Relaxed point defects in ThFeAsN (P4/nmm)

Each is one defect in a periodic cell, named by the atoms that it adds and removes. Nearby atoms may have rearranged, and its site needn't be the most stable one. Unless it was free, the lattice is the bulk crystal's, which may come from another functional.

One interstitial H atom (As8Fe8HN8Th8, net moment 0.9 μB), relaxed in r2SCAN with the lattice free:
33
Lattice="8.1066 0.062 0.0468 -4.0029 0.0197 8.8445 7.9436 -8.1455 -17.7362" pbc="T T T"
Th 9.007 -7.088 -14.428
Th 13.065 -7.05 -14.409
N 6.974 -7.105 -13.279
N 11.028 -7.071 -13.258
As 4.947 -7.183 -10.211
As 9.01 -7.077 -10.224
Fe 6.972 -7.04 -8.858
Fe 5.021 -5.101 -8.897
Fe 11.019 -7.022 -8.822
Fe 9.071 -5.069 -8.821
As 7.041 -5.023 -7.48
As 11.102 -4.993 -7.456
Th 5.042 -3 -5.56
Th 9.088 -2.975 -5.54
N 5.015 -5.044 -4.416
N 9.067 -5.015 -4.396
N 3.004 -3.032 -4.426
N 7.055 -3.002 -4.381
Th 2.982 -5.063 -3.267
Th 7.031 -5.038 -3.244
As 0.946 -3.079 -1.533
As 4.966 -3.016 -1.319
Fe 7.049 -2.947 -0.006
Fe 5.106 -0.99 0.033
Fe 2.884 -2.888 0.06
Fe 1.134 -1.139 0.062
H 1.399 -2.624 0.794
As 7.125 -0.925 1.411
As 3.145 -0.875 1.488
N 1.04 -0.968 4.473
N 5.096 -0.936 4.469
Th -1.002 -1.001 5.617
Th 3.064 -0.959 5.632

One interstitial C atom (As16CFe16N16Th16), relaxed in r2SCAN with the lattice free:
65
Lattice="-0.0237 -4.0591 -8.8298 8.1656 8.1657 -0.0002 12.2015 4.1296 17.6597" pbc="T T T"
As 3.068 -0.998 -7.486
As 7.147 3.087 -7.488
Th 5.104 1.044 -5.604
Th 9.198 5.124 -5.604
N 1.044 -1.013 -4.441
N 3.081 1.028 -4.439
Th 3.07 -1.001 -3.278
Th 7.139 3.096 -3.3
As 5.166 1.08 -1.371
As 9.154 5.07 -1.369
Fe 11.197 5.155 -0.05
Fe 5.08 -0.96 -0.05
Fe 3.089 1.038 -0.047
Fe 5.092 3.11 -0.042
Fe 7.125 5.143 -0.04
Fe 9.197 7.146 -0.046
Fe 7.237 1.017 0.067
Fe 9.217 2.997 0.068
C 9.168 1.067 0.192
As 7.074 3.158 1.336
As 11.227 7.176 1.332
As 7.064 -1.034 1.372
As 11.272 3.169 1.369
Th 5.105 1.046 3.228
Th 9.164 1.067 3.181
Th 9.189 5.13 3.208
Th 13.251 5.154 3.223
N 3.081 1.031 4.392
N 7.137 1.058 4.372
N 5.119 3.073 4.389
N 9.179 3.094 4.351
N 7.158 5.119 4.368
N 11.222 5.138 4.367
N 9.202 7.158 4.371
N 13.261 7.183 4.388
Th 7.156 3.083 5.539
Th 11.212 3.094 5.516
Th 15.294 7.202 5.538
Th 11.233 7.164 5.551
As 9.191 5.124 7.046
As 13.276 9.21 7.428
As 9.203 1.125 7.455
As 13.193 5.113 7.458
Fe 11.231 1.052 8.787
Fe 13.266 3.085 8.789
Fe 15.268 5.156 8.783
Fe 13.28 7.155 8.777
Fe 17.327 7.216 8.782
Fe 15.329 9.205 8.779
Fe 9.142 3.195 8.897
Fe 11.123 5.174 8.897
As 11.283 3.034 10.166
As 15.298 7.185 10.161
Th 13.262 5.14 12.046
Th 17.326 9.239 12.046
N 9.175 3.103 13.201
N 11.225 5.128 13.18
N 13.272 7.174 13.196
N 17.311 7.21 13.2
N 15.3 9.226 13.218
N 19.358 9.252 13.197
Th 11.204 3.114 14.356
Th 15.289 7.194 14.367
As 13.271 5.128 16.228
As 17.311 9.256 16.227

One interstitial Cu atom (As16CuFe16N16Th16, net moment 1 μB), relaxed in r2SCAN with the lattice free:
65
Lattice="0.0426 -3.9931 -8.8937 8.182 8.1835 -0.1301 12.0741 4.0075 17.725" pbc="T T T"
As 3.113 -0.95 -7.609
As 7.179 3.154 -7.613
Th 5.101 1.059 -5.662
Th 9.214 5.164 -5.699
N 9.185 3.134 -4.542
N 5.087 -0.935 -4.433
N 11.196 5.184 -4.447
Th 7.162 3.141 -3.394
Th 3.057 -0.907 -3.247
As 5.157 1.145 -1.605
As 9.189 5.175 -1.494
Fe 7.379 0.928 -0.267
Fe 4.962 3.361 -0.279
Fe 4.93 -0.884 -0.052
Fe 3.135 0.908 -0.055
Fe 9.167 3.131 -0.142
Fe 7.161 5.147 -0.135
Fe 11.226 5.146 -0.097
Fe 9.172 7.205 -0.1
Cu 5.372 1.359 0.843
As 7.099 3.071 1.156
As 7.067 -0.966 1.288
As 11.169 3.105 1.277
As 11.169 7.149 1.337
Th 9.08 1.03 3.231
Th 9.131 5.096 3.191
Th 13.177 5.138 3.187
Th 4.977 0.957 3.467
N 13.182 3.106 4.327
N 15.236 5.154 4.3
N 9.095 -0.984 4.394
N 9.115 3.07 4.36
N 7.106 5.087 4.354
N 11.158 5.11 4.35
N 13.198 7.127 4.433
N 7.084 1.018 4.465
Th 11.163 3.082 5.51
Th 15.279 7.172 5.5
Th 7.108 3.081 5.57
Th 11.151 7.121 5.567
As 9.294 5.084 7.352
As 13.206 5.131 7.399
As 13.213 9.21 7.399
As 9.12 1.049 7.457
Fe 15.237 5.13 8.744
Fe 15.281 9.159 8.729
Fe 11.159 0.99 8.838
Fe 9.101 3.075 8.817
Fe 13.133 3.118 8.796
Fe 11.23 5.039 8.834
Fe 13.143 7.186 8.771
Fe 17.201 7.261 8.765
As 15.183 7.147 10.144
As 11.12 3.026 10.214
Th 17.21 9.153 12.012
Th 13.118 5.056 12.073
N 11.092 5.05 13.242
N 15.152 5.086 13.218
N 17.205 7.127 13.175
N 19.256 9.174 13.161
N 13.115 3.047 13.267
Th 11.093 3.038 14.434
Th 15.182 7.121 14.362
As 17.219 9.321 16.171
As 13.13 5.055 16.341

One interstitial Be atom (As16BeFe16N16Th16, net moment 0.6 μB), relaxed in r2SCAN with the lattice free:
65
Lattice="0.0005 -4.011 -8.7771 8.195 8.1925 -0.0832 12.122 4.0951 17.5126" pbc="T T T"
As 7.137 3.139 -7.455
As 3.079 -0.939 -7.446
Th 9.132 5.155 -5.667
Th 5.105 1.139 -5.593
N 1.043 -1.036 -4.407
N 3.082 1.039 -4.408
N 7.136 1.128 -4.41
N 9.207 3.157 -4.36
Th 3.082 -1.03 -3.325
Th 7.139 3.156 -3.245
As 5.089 1.073 -1.406
As 9.247 5.196 -1.418
Fe 5.079 -0.986 -0.074
Fe 5.096 3.135 -0.068
Fe 11.322 5.041 -0.068
Fe 7.175 5.158 -0.098
Fe 9.126 7.256 -0.078
Fe 3.063 1.046 -0.04
Fe 7.119 1.098 -0.042
Fe 9.173 3.154 -0.046
As 11.211 7.154 1.215
As 7.09 -0.947 1.322
As 7.149 3.16 1.293
As 11.14 3.105 1.408
Th 5.287 1.27 3.017
Th 13.178 5.102 3.106
Th 9.166 1.089 3.188
Th 9.168 5.143 3.226
Be 11.69 7.668 3.323
N 13.099 7.247 4.046
N 11.269 9.08 4.047
N 7.109 1.098 4.323
N 5.116 3.093 4.322
N 15.188 5.215 4.285
N 17.261 7.253 4.283
N 9.15 3.118 4.374
N 11.182 5.189 4.428
Th 15.191 7.254 5.366
Th 7.14 3.123 5.545
Th 11.182 3.119 5.538
Th 11.122 7.106 5.762
As 13.25 9.22 7.189
As 9.102 1.069 7.365
As 9.145 5.122 7.38
As 13.2 5.207 7.357
Fe 15.251 9.22 8.635
Fe 11.148 1.049 8.726
Fe 9.111 3.091 8.737
Fe 13.161 3.154 8.706
Fe 15.254 5.162 8.68
Fe 13.106 7.282 8.711
Fe 17.233 7.251 8.669
Fe 11.176 5.124 8.751
As 15.195 7.198 10.035
As 11.142 3.084 10.095
Th 13.17 5.115 11.95
Th 17.235 9.235 11.901
N 11.157 5.093 13.143
N 13.184 7.143 13.114
N 17.225 7.225 13.096
N 19.275 9.247 13.053
Th 11.117 3.074 14.304
Th 15.206 7.185 14.265
As 13.17 5.132 16.101
As 17.25 9.248 16.059

One interstitial Na atom (As16Fe16N16NaTh16, net moment 0.1 μB), relaxed in r2SCAN with the lattice free:
65
Lattice="-0.0241 -4.0697 -8.8637 8.1895 8.1892 -0.0009 12.2269 4.1504 17.7233" pbc="T T T"
As 3.049 -1.012 -7.458
As 7.151 3.088 -7.461
Th 5.093 1.046 -5.574
Th 9.117 5.221 -5.55
N 1.004 -1.006 -4.384
N 3.073 1.013 -4.406
N 5.128 3.072 -4.423
Th 7.168 3.089 -3.261
Th 3.055 -1.024 -3.242
As 5.151 1.086 -1.401
As 9.159 5.086 -1.412
Fe 5.259 -1.056 -0.179
Fe 3.007 1.194 -0.176
Fe 11.306 4.953 -0.184
Fe 9.029 7.23 -0.189
Fe 7.163 1.047 0.016
Fe 5.106 3.099 0.019
Fe 9.187 3.081 0.023
Fe 7.146 5.123 0.015
As 11.235 7.168 0.658
As 7.119 -0.984 1.403
As 7.146 3.086 1.387
As 11.218 3.11 1.415
Na 11.246 7.193 3.088
Th 5.175 1.118 3.303
Th 9.176 1.063 3.282
Th 9.123 5.066 3.287
Th 13.345 5.082 3.302
N 11.194 1.095 4.446
N 11.233 5.174 4.403
N 9.23 7.175 4.398
N 13.257 7.191 4.399
N 17.332 7.228 4.443
N 11.253 9.2 4.415
N 7.144 1.068 4.456
N 5.123 3.081 4.469
N 9.173 3.103 4.456
N 7.159 5.113 4.451
Th 11.215 3.14 5.603
Th 15.296 7.206 5.601
Th 7.154 3.094 5.651
Th 11.239 7.182 5.754
As 13.369 9.155 7.37
As 9.166 1.074 7.51
As 9.204 5.141 7.476
As 13.259 5.172 7.502
Fe 11.205 1.079 8.867
Fe 9.164 3.119 8.875
Fe 13.246 3.135 8.866
Fe 11.218 5.164 8.882
Fe 15.307 5.159 8.872
Fe 13.265 7.207 8.87
Fe 17.353 7.215 8.875
Fe 15.32 9.244 8.867
As 11.21 3.118 10.246
As 15.306 7.204 10.243
Th 17.356 9.26 12.145
Th 13.261 5.165 12.16
N 13.294 7.191 13.328
N 15.336 9.228 13.326
N 19.375 9.292 13.323
Th 11.18 3.145 14.502
Th 15.342 7.188 14.499
As 13.183 5.248 16.247
As 17.353 9.264 16.346

One interstitial P atom (As16Fe16N16PTh16, net moment 1 μB), relaxed in r2SCAN with the lattice free:
65
Lattice="0.015 -4.0345 -8.8729 8.1869 8.1871 -0.0673 12.1619 4.064 17.7121" pbc="T T T"
As 7.135 3.094 -7.552
As 2.906 -0.925 -7.523
Th 5.092 1.045 -5.592
Th 9.203 5.16 -5.632
N 7.137 1.073 -4.459
N 9.178 3.121 -4.485
N 5.082 -0.95 -4.365
N 11.201 5.173 -4.415
Th 7.16 3.129 -3.323
Th 3.027 -0.953 -3.221
As 5.129 1.111 -1.663
As 9.185 5.162 -1.455
Fe 9.131 3.138 -0.082
Fe 7.167 5.104 -0.079
Fe 11.242 5.092 -0.085
Fe 9.122 7.212 -0.085
Fe 4.932 -0.985 -0.003
Fe 3.04 0.906 0.001
Fe 7.32 0.864 -0.013
Fe 4.899 3.287 -0.02
P 5.186 1.155 0.639
As 7.142 -1.149 1.342
As 7.148 3.118 1.314
As 11.16 3.086 1.314
As 11.113 7.086 1.333
Th 9.144 5.117 3.234
Th 13.212 5.154 3.226
Th 9.116 1.039 3.259
Th 5.042 1.023 3.423
N 17.309 7.192 4.338
N 11.159 1.058 4.392
N 9.142 3.081 4.393
N 13.205 3.116 4.369
N 11.182 5.129 4.383
N 15.261 5.15 4.36
N 13.231 7.157 4.442
N 7.119 1.03 4.48
Th 11.181 3.099 5.542
Th 15.298 7.17 5.548
Th 7.143 3.08 5.604
Th 11.182 7.148 5.581
As 9.224 5.101 7.427
As 13.206 5.16 7.418
As 13.271 9.202 7.428
As 9.164 1.026 7.451
Fe 9.154 3.045 8.828
Fe 13.115 3.142 8.793
Fe 11.216 5.066 8.843
Fe 15.226 5.16 8.791
Fe 13.18 7.19 8.82
Fe 17.247 7.224 8.806
Fe 15.324 9.12 8.757
Fe 11.183 1.003 8.856
As 11.143 3.046 10.232
As 15.226 7.148 10.196
Th 13.177 5.101 12.109
Th 17.281 9.184 12.069
N 17.27 7.159 13.244
N 19.324 9.209 13.216
N 13.172 3.079 13.289
N 15.215 5.122 13.267
Th 11.14 3.064 14.439
Th 15.222 7.17 14.399
As 13.172 5.131 16.323
As 17.268 9.267 16.259

One interstitial Al atom (AlAs16Fe16N16Th16, net moment 0.8 μB), relaxed in r2SCAN with the lattice free:
65
Lattice="-0.0247 -4.0512 -8.8466 8.153 8.1512 0 12.1711 4.1344 17.6885" pbc="T T T"
As 3.059 -1.016 -7.517
As 7.099 3.075 -7.452
Th 5.06 0.968 -5.553
Th 9.2 5.113 -5.548
N 7.088 1.049 -4.415
N 9.127 3.093 -4.398
Th 7.07 3.097 -3.257
Th 2.929 -0.905 -3.187
As 5.033 1.059 -1.519
As 9.107 5.117 -1.38
Fe 6.991 1.172 -0.056
Fe 5.159 2.996 -0.056
Fe 4.943 -0.839 -0.009
Fe 3.088 0.969 -0.042
Fe 9.113 3.095 0.033
Fe 7.105 5.097 0.031
Fe 11.095 5.178 0.044
Fe 9.148 7.147 0.016
As 7.051 -0.93 1.31
As 11.155 3.12 1.38
As 7.112 3.097 1.47
As 11.13 7.159 1.48
Th 5.034 1.008 2.51
Th 9.034 1.073 3.294
Th 9.135 5.124 3.251
Th 13.173 5.221 3.292
N 11.113 1.082 4.396
N 9.118 3.097 4.438
N 13.165 3.14 4.387
N 11.158 5.143 4.447
N 15.206 5.171 4.406
N 17.237 7.193 4.412
N 5.063 2.943 4.548
N 13.202 7.298 4.539
N 6.967 1.049 4.558
N 11.304 9.188 4.555
Al 5.06 1.051 5.157
Th 11.167 3.087 5.585
Th 7.175 3.162 5.665
Th 11.091 7.083 5.676
Th 15.309 7.098 5.657
As 9.143 1.056 7.451
As 9.117 5.111 7.505
As 13.17 5.128 7.46
As 13.217 9.211 7.614
Fe 15.189 5.177 8.85
Fe 11.132 1.094 8.867
Fe 9.146 3.071 8.855
Fe 13.15 3.136 8.869
Fe 11.155 5.126 8.868
Fe 13.239 7.116 8.881
Fe 17.242 7.196 8.859
Fe 15.332 9.156 8.889
As 11.142 3.113 10.259
As 15.243 7.16 10.277
Th 13.156 5.162 12.063
Th 17.269 9.21 12.062
N 15.192 5.154 13.244
N 17.238 7.187 13.23
N 19.292 9.241 13.24
N 13.167 3.129 13.257
Th 11.139 3.11 14.42
Th 15.216 7.184 14.405
As 13.174 5.173 16.324
As 17.255 9.208 16.324

One interstitial O atom (As16Fe16N16OTh16, net moment 1.5 μB), relaxed in r2SCAN with the lattice free:
65
Lattice="-0.0067 -4.0356 -8.8899 8.2323 8.1292 -0.02 12.2706 4.099 17.7602" pbc="T T T"
As 3.089 -0.972 -7.53
As 7.218 3.006 -7.454
Th 5.151 1.026 -5.603
Th 9.25 5.094 -5.612
N 3.102 1.029 -4.458
N 7.21 5.082 -4.459
N 1.039 -1.004 -4.444
N 5.158 3.055 -4.441
Th 3.082 -1 -3.299
Th 7.199 3.05 -3.298
As 5.139 1.045 -1.381
As 9.198 5.108 -1.394
Fe 4.962 -0.948 -0.007
Fe 3.104 1.014 0.006
Fe 7.196 0.991 -0.043
Fe 5.126 3.077 -0.012
Fe 9.22 3.062 -0.021
Fe 7.205 5.069 -0.01
Fe 9.24 7.128 0.023
Fe 11.021 5.148 0.191
As 7.109 -1.071 1.257
As 7.169 3.032 1.331
As 11.253 3.062 1.388
As 11.24 7.183 1.45
Th 5.093 1.032 3.214
Th 9.259 1.052 3.192
Th 9.229 5.08 3.289
Th 13.337 5.123 3.255
N 7.182 1.032 4.173
N 5.123 3.022 4.434
N 9.248 3.043 4.429
N 7.189 5.073 4.421
N 11.294 5.104 4.417
N 13.335 7.157 4.406
N 11.298 9.147 4.413
N 9.248 7.107 4.455
Th 15.407 7.232 5.519
Th 7.186 2.954 5.56
Th 11.29 3.079 5.573
Th 11.304 7.129 5.577
O 6.975 1.015 6.866
As 9.245 5.079 7.482
As 13.335 5.156 7.481
As 9.629 1.076 7.639
As 12.902 9.168 7.683
Fe 15.593 9.064 8.679
Fe 15.388 5.144 8.833
Fe 9.223 3.109 8.911
Fe 13.321 3.135 8.862
Fe 11.293 5.097 8.851
Fe 13.318 7.143 8.919
Fe 17.496 7.178 8.878
Fe 11.499 1.013 9.045
As 15.42 7.145 10.223
As 11.298 3.099 10.268
Th 13.329 5.114 12.147
Th 17.443 9.17 12.141
N 9.241 3.083 13.292
N 11.3 5.102 13.297
N 13.341 7.139 13.312
N 15.395 9.157 13.252
Th 11.265 3.088 14.463
Th 15.384 7.165 14.453
As 13.373 5.117 16.39
As 17.437 9.2 16.372

One interstitial F atom (As16FFe16N16Th16, net moment 1 μB), relaxed in r2SCAN with the lattice free:
65
Lattice="-0.0124 -4.0401 -8.8909 8.2287 8.1452 -0.0187 12.2729 4.1033 17.7695" pbc="T T T"
As 3.105 -0.966 -7.506
As 7.193 3.052 -7.529
Th 9.269 5.099 -5.653
Th 5.126 1.042 -5.627
N 5.116 -0.973 -4.451
N 3.094 1.035 -4.469
N 5.142 3.073 -4.465
Th 3.072 -0.985 -3.307
Th 7.19 3.093 -3.329
As 5.186 1.047 -1.386
As 9.25 5.161 -1.411
Fe 7.21 5.109 -0.063
Fe 5.096 -0.974 0.034
Fe 7.192 1.044 -0.012
Fe 5.138 3.11 -0.028
Fe 9.194 3.125 -0.038
Fe 11.28 5.108 -0.021
Fe 9.294 7.171 0.028
Fe 3.331 0.975 0.176
As 7.171 3.099 1.347
As 11.238 3.062 1.318
As 11.31 7.079 1.436
As 7.095 -0.907 1.469
Th 9.179 1.067 3.209
Th 5.117 1.036 3.284
Th 9.228 5.11 3.251
Th 13.322 5.134 3.259
N 7.159 1.053 4.431
N 9.212 3.075 4.41
N 7.189 5.103 4.412
N 11.272 5.119 4.394
N 9.248 7.133 4.424
N 13.334 7.155 4.441
N 11.302 9.165 4.417
Th 11.264 3.066 5.506
Th 7.175 3.076 5.581
Th 11.289 7.137 5.577
Th 15.387 7.172 5.568
F 11.186 1.037 6.836
As 9.231 5.128 7.485
As 13.323 5.125 7.464
As 13.285 9.191 7.485
As 8.781 1.093 7.701
Fe 11.499 0.96 8.844
Fe 11.286 5.059 8.832
Fe 15.372 5.135 8.839
Fe 9.046 3.122 8.875
Fe 13.293 3.162 8.906
Fe 13.299 7.142 8.856
Fe 17.394 7.191 8.896
Fe 15.131 9.239 9.056
As 11.196 3.012 10.162
As 15.335 7.142 10.263
Th 13.34 5.127 12.083
Th 17.409 9.186 12.118
N 11.268 5.105 13.097
N 19.475 9.193 13.225
N 9.202 3.08 13.293
N 13.315 3.102 13.275
N 13.329 7.134 13.303
N 15.383 9.183 13.297
Th 11.265 3.094 14.369
Th 15.375 7.159 14.46
As 17.427 9.236 16.355
As 13.721 5.152 16.565

One interstitial Mg atom (As16Fe16MgN16Th16, net moment 2 μB), relaxed in r2SCAN with the lattice free:
65
Lattice="-0.1129 -4.0736 -8.971 8.1814 8.187 0.0894 12.3993 4.1502 18.0545" pbc="T T T"
As 2.992 -1.135 -7.54
As 7.068 3.066 -7.522
Th 5.081 0.988 -5.634
Th 9.171 5.081 -5.593
N 0.988 -1.066 -4.524
N 3.045 0.964 -4.472
N 5.089 3.01 -4.455
N 7.118 5.071 -4.464
Th 3.01 -1.062 -3.332
Th 7.108 3.03 -3.292
As 8.918 5.098 -1.488
As 5.106 1.021 -1.401
Fe 10.868 5.185 -0.214
Fe 5.142 -0.96 -0.003
Fe 3.05 0.961 -0.031
Fe 7.115 1.046 0.04
Fe 5.134 3.006 0.042
Fe 9.148 3.071 -0.009
Fe 9.158 7.087 0.013
Fe 7.076 5.106 0.093
Fe 12.611 5.054 1.112
As 7.16 3.048 1.439
As 11.136 3.118 1.429
As 11.202 7.117 1.425
As 7.128 -0.965 1.462
Th 5.181 0.99 3.373
Th 9.242 1.033 3.382
Th 9.292 5.086 3.388
Th 13.414 5.117 3.643
N 7.21 1.02 4.543
N 5.176 3.024 4.504
N 7.229 5.073 4.505
N 9.265 7.122 4.541
N 9.248 3.056 4.552
N 11.285 5.101 4.635
N 11.3 9.164 4.569
N 13.354 7.177 4.696
Th 7.204 3.063 5.683
Th 11.257 3.047 5.768
Th 11.256 7.146 5.755
Th 15.41 7.2 5.827
As 13.368 4.89 7.587
As 9.257 5.078 7.642
As 13.295 9.282 7.609
As 9.176 0.999 7.688
Mg 13.457 6.971 8.947
Fe 11.235 1.05 9.04
Fe 9.266 3.042 9.041
Fe 11.299 5.085 9.026
Fe 13.358 2.998 9.112
Fe 15.462 5.003 9.118
Fe 17.444 7.131 9.127
Fe 15.282 9.261 9.173
As 11.292 3.064 10.439
As 15.474 7.125 10.557
Th 13.426 5.126 12.416
Th 17.506 9.202 12.453
N 11.369 5.11 13.533
N 13.437 7.114 13.634
N 17.51 11.257 13.6
N 15.516 9.199 13.704
Th 11.352 3.067 14.684
Th 15.48 7.113 14.811
As 13.395 5.087 16.642
As 17.53 9.184 16.678
